Relaxed surfaces of Na8LiMn3V4H24 (Pm-3m)

Miller indices refer to the conventional cell with roughly a = 7.4 Å. A slab's termination, or an adsorbate's site, needn't be the most stable one. Unless it was free, the lattice is the bulk crystal's, which may come from another functional.

A (100) slab (48 H, 2 Li, 6 Mn, 16 Na and 8 V atoms, net moment 40 μB), relaxed in r2SCAN+rVV10 with the first 40 atoms held:
80
Lattice="7.4008 0 0 0 7.4008 0 0 0 27.7819" pbc="T T F"
H 0 0 11.037
H 3.7 0 11.121
Na 1.84 1.84 11.131
Na 5.561 1.84 11.131
H 0 3.7 11.121
H 3.7 3.7 11.119
Na 1.84 5.561 11.131
Na 5.561 5.561 11.131
Li 0 0 12.971
H 1.934 0 12.971
Mn 3.7 0 12.971
H 5.467 0 12.971
H 0 1.934 12.971
H 3.7 1.85 12.971
Mn 0 3.7 12.971
H 1.85 3.7 12.971
V 3.7 3.7 12.971
H 5.551 3.7 12.971
H 0 5.467 12.971
H 3.7 5.551 12.971
H 3.7 0 14.821
Na 1.84 1.84 14.811
Na 5.561 1.84 14.811
H 0 3.7 14.821
H 3.7 3.7 14.823
Na 1.84 5.561 14.811
Na 5.561 5.561 14.811
H 0 0 14.905
Mn 0 0 16.671
H 1.85 0 16.671
V 3.7 0 16.671
H 5.551 0 16.671
H 0 1.85 16.671
H 3.7 1.852 16.671
V 0 3.7 16.671
H 1.852 3.7 16.671
V 3.7 3.7 16.671
H 5.549 3.7 16.671
H 3.7 5.549 16.671
H 0 5.551 16.671
H 0 0 7.407
H 3.7 0 7.382
H 0 3.7 7.382
H 3.7 3.7 7.439
Na 1.872 1.872 7.59
Na 5.529 1.872 7.59
Na 1.872 5.529 7.59
Na 5.529 5.529 7.59
Mn 0 0 9.242
H 1.862 0 9.271
V 3.7 0 9.251
H 5.539 0 9.271
H 0 1.862 9.271
H 3.7 1.855 9.298
V 0 3.7 9.251
H 1.855 3.7 9.298
V 3.7 3.7 9.297
H 5.546 3.7 9.298
H 0 5.539 9.271
H 3.7 5.546 9.298
H 0 0 18.449
H 3.7 0 18.5
H 0 3.7 18.5
H 3.7 3.7 18.497
Na 1.82 1.82 18.558
Na 5.58 1.82 18.558
Na 1.82 5.58 18.558
Na 5.58 5.58 18.558
H 1.979 0 20.332
Mn 3.7 0 20.306
H 5.422 0 20.332
H 3.7 1.807 20.337
H 0 1.979 20.332
Mn 0 3.7 20.306
H 1.807 3.7 20.337
V 3.7 3.7 20.291
H 5.594 3.7 20.337
H 0 5.422 20.332
H 3.7 5.594 20.337
Li 0 0 20.391
